Relaxed surfaces of LuVO4 (I41/amd)

Miller indices refer to the conventional cell with roughly a = 7.0 Å, c = 6.2 Å. A slab's termination, or an adsorbate's site, needn't be the most stable one. Unless it was free, the lattice is the bulk crystal's, which may come from another functional.

A (100) slab (6 Lu, 24 O and 6 V atoms), relaxed in HSE06+D4 with the first 24 atoms held:
36
Lattice="6.2151 0 0 0 7.0156 0 0 0 24.8782" pbc="T T F"
O 2.698 1.754 6.43
O 3.517 5.262 6.43
O 5.011 0.452 7.561
V 3.864 1.754 7.609
O 5.011 3.055 7.561
O 1.205 3.96 7.561
V 2.351 5.262 7.609
O 1.205 6.563 7.561
Lu 0.811 1.754 7.756
Lu 5.404 5.262 7.756
O 2.823 1.754 8.998
O 3.392 5.262 8.998
O 0.327 1.754 9.883
O 5.888 5.262 9.883
O 4.361 0.44 11.189
Lu 2.357 1.754 11.189
V 5.441 1.754 11.189
O 4.361 3.067 11.189
O 1.854 3.948 11.189
V 0.774 5.262 11.189
Lu 3.858 5.262 11.189
O 1.854 6.575 11.189
O 0.327 1.754 12.495
O 5.888 5.262 12.495
O 2.835 1.754 13.381
O 3.38 5.262 13.381
Lu 0.821 1.754 14.614
Lu 5.394 5.262 14.614
O 5.007 0.459 14.805
V 3.874 1.754 14.755
O 5.007 3.049 14.805
O 1.208 3.967 14.805
V 2.341 5.262 14.755
O 1.208 6.557 14.805
O 2.726 1.754 15.929
O 3.489 5.262 15.929

A (100) slab with H2O added as an adsorbate (2 H, 6 Lu, 25 O and 6 V atoms), relaxed in HSE06+D4 with the first 24 atoms held:
39
Lattice="6.2151 0 0 0 7.0156 0 0 0 24.8782" pbc="T T F"
O 2.698 1.754 6.43
O 3.517 5.262 6.43
O 5.011 0.452 7.561
V 3.864 1.754 7.609
O 5.011 3.055 7.561
O 1.205 3.96 7.561
V 2.351 5.262 7.609
O 1.205 6.563 7.561
Lu 0.811 1.754 7.756
Lu 5.404 5.262 7.756
O 2.823 1.754 8.998
O 3.392 5.262 8.998
O 0.327 1.754 9.883
O 5.888 5.262 9.883
O 4.361 0.44 11.189
Lu 2.357 1.754 11.189
V 5.441 1.754 11.189
O 4.361 3.067 11.189
O 1.854 3.948 11.189
V 0.774 5.262 11.189
Lu 3.858 5.262 11.189
O 1.854 6.575 11.189
O 0.327 1.754 12.495
O 5.888 5.262 12.495
O 2.815 1.739 13.393
O 3.381 5.273 13.389
Lu 5.423 5.255 14.604
Lu 0.824 1.762 14.655
V 3.909 1.751 14.718
O 5.015 3.057 14.706
O 5.025 0.449 14.758
O 1.238 3.972 14.822
V 2.371 5.265 14.776
O 1.238 6.555 14.851
O 3.536 5.26 15.946
O 2.855 1.764 15.979
O 0.469 1.773 17.01
H 1.406 1.65 17.235
H 6.175 1.081 17.435

A (100) slab with NH3 added as an adsorbate (3 H, 6 Lu, 1 N, 24 O and 6 V atoms), relaxed in HSE06+D4 with the first 24 atoms held:
40
Lattice="6.2151 0 0 0 7.0156 0 0 0 24.8782" pbc="T T F"
O 2.698 1.754 6.43
O 3.517 5.262 6.43
O 5.011 0.452 7.561
V 3.864 1.754 7.609
O 5.011 3.055 7.561
O 1.205 3.96 7.561
V 2.351 5.262 7.609
O 1.205 6.563 7.561
Lu 0.811 1.754 7.756
Lu 5.404 5.262 7.756
O 2.823 1.754 8.998
O 3.392 5.262 8.998
O 0.327 1.754 9.883
O 5.888 5.262 9.883
O 4.361 0.44 11.189
Lu 2.357 1.754 11.189
V 5.441 1.754 11.189
O 4.361 3.067 11.189
O 1.854 3.948 11.189
V 0.774 5.262 11.189
Lu 3.858 5.262 11.189
O 1.854 6.575 11.189
O 0.327 1.754 12.495
O 5.888 5.262 12.495
O 2.843 1.755 13.402
O 3.402 5.261 13.381
Lu 0.785 1.753 14.598
O 1.185 3.95 14.714
V 2.293 5.262 14.693
Lu 5.37 5.262 14.669
O 1.185 6.572 14.715
V 3.833 1.754 14.801
O 4.969 0.465 14.876
O 4.968 3.043 14.879
O 2.659 1.754 15.966
O 3.327 5.261 15.963
N 5.886 5.256 17.057
H 0.645 5.249 17.333
H 5.43 4.441 17.448
H 5.434 6.064 17.465
